Relaxed structures: AlAs0.875P0.125/In0.5Ga0.5P on AlAs(001)

Each layer is strained to the substrate's lattice, and an alloy is one quasirandom cell.

A superlattice of the two layers (Al24As21Ga12In12P27), relaxed in r2SCAN:
96
Lattice="8.0115 0 0 0 8.0115 0 0 0 33.8011" pbc="T T T"
Al 7.95 4.02 0.718
Al 4.029 7.994 0.69
Al 7.987 7.996 0.675
Al 4.067 4.02 0.754
As 6.013 -0.001 2.117
As 1.993 4.024 2.08
P 6.019 4.007 2.125
As 1.997 7.991 2.07
Al 1.994 2.002 3.475
Al 6.016 2.044 3.483
Al 1.998 6.008 3.505
Al 6.013 5.968 3.482
As 0.002 2.008 4.913
As 4.003 2.008 4.887
As 4.011 6.003 4.899
As 8.006 6.003 4.909
Al 4.008 0.002 6.302
Al 0.003 4.013 6.33
Al 4.002 4.003 6.312
Al 8.009 8.004 6.32
As 2.011 4.015 7.737
As 6 4.014 7.73
As 2.01 8.002 7.732
As 6.001 8.003 7.726
Al 2.004 2.006 9.131
Al 6.008 2 9.121
Al 2.045 6.005 9.169
Al 5.968 6.011 9.159
As 4.011 2.002 10.529
As 8.005 2.009 10.538
P 4.011 6.009 10.531
As 8.007 6.003 10.54
Al 0 0.001 11.938
Al 4.044 4.045 11.897
Al 4.006 7.971 11.897
Al 7.972 4.006 11.965
As 2.014 0.002 13.337
As 2.031 4.004 13.302
P 5.98 4.012 13.288
As 5.997 8.007 13.326
Al 2.031 2.02 14.746
Al 5.981 2.062 14.671
Al 2.019 5.992 14.721
Al 5.991 5.951 14.676
As 7.984 2.095 16.071
As 7.998 5.921 16.055
As 4.018 6.003 16.129
As 4.037 2.004 16.165
Ga 4.018 4.021 17.566
Ga 7.99 4.021 17.565
Ga 4.037 7.99 17.575
In 7.98 8.002 17.599
P 2 4.006 18.832
P 2.12 0.004 18.938
P 6.001 4.086 18.913
P 5.89 7.92 19.039
In 2.049 2.042 20.42
In 5.97 2.037 20.425
In 2.037 5.975 20.413
Ga 5.965 5.962 20.379
P 7.891 6.005 21.748
P 0.005 1.995 21.884
P 4.121 5.899 21.871
P 4.009 2.114 22.01
In 7.976 4.043 23.343
In 7.965 7.964 23.349
Ga 4.05 4.049 23.351
In 4.043 7.973 23.35
P 2.113 4.117 24.705
P 5.903 4.011 24.825
P 2 7.898 24.826
P 6.003 0.004 24.944
In 2.041 2.039 26.173
Ga 5.967 2.043 26.196
Ga 2.045 5.967 26.165
Ga 5.975 5.978 26.181
P 0.005 5.898 27.422
P 7.905 2.121 27.534
P 4.009 6.004 27.545
P 4.111 2.003 27.658
Ga 4.037 4.042 28.913
Ga 7.973 4.05 28.889
Ga 4.043 7.971 28.921
In 7.985 7.978 28.872
P 2.097 0 30.246
P 1.995 4.013 30.15
P 6.01 4.123 30.272
P 5.926 7.897 30.349
In 2.021 2.039 31.726
In 5.993 2.023 31.708
In 2.017 5.98 31.735
Ga 5.992 5.991 31.745
P 8.003 2.014 33.239
P 4.106 5.981 33.195
P 7.91 5.997 33.16
P 4.017 2.025 33.276
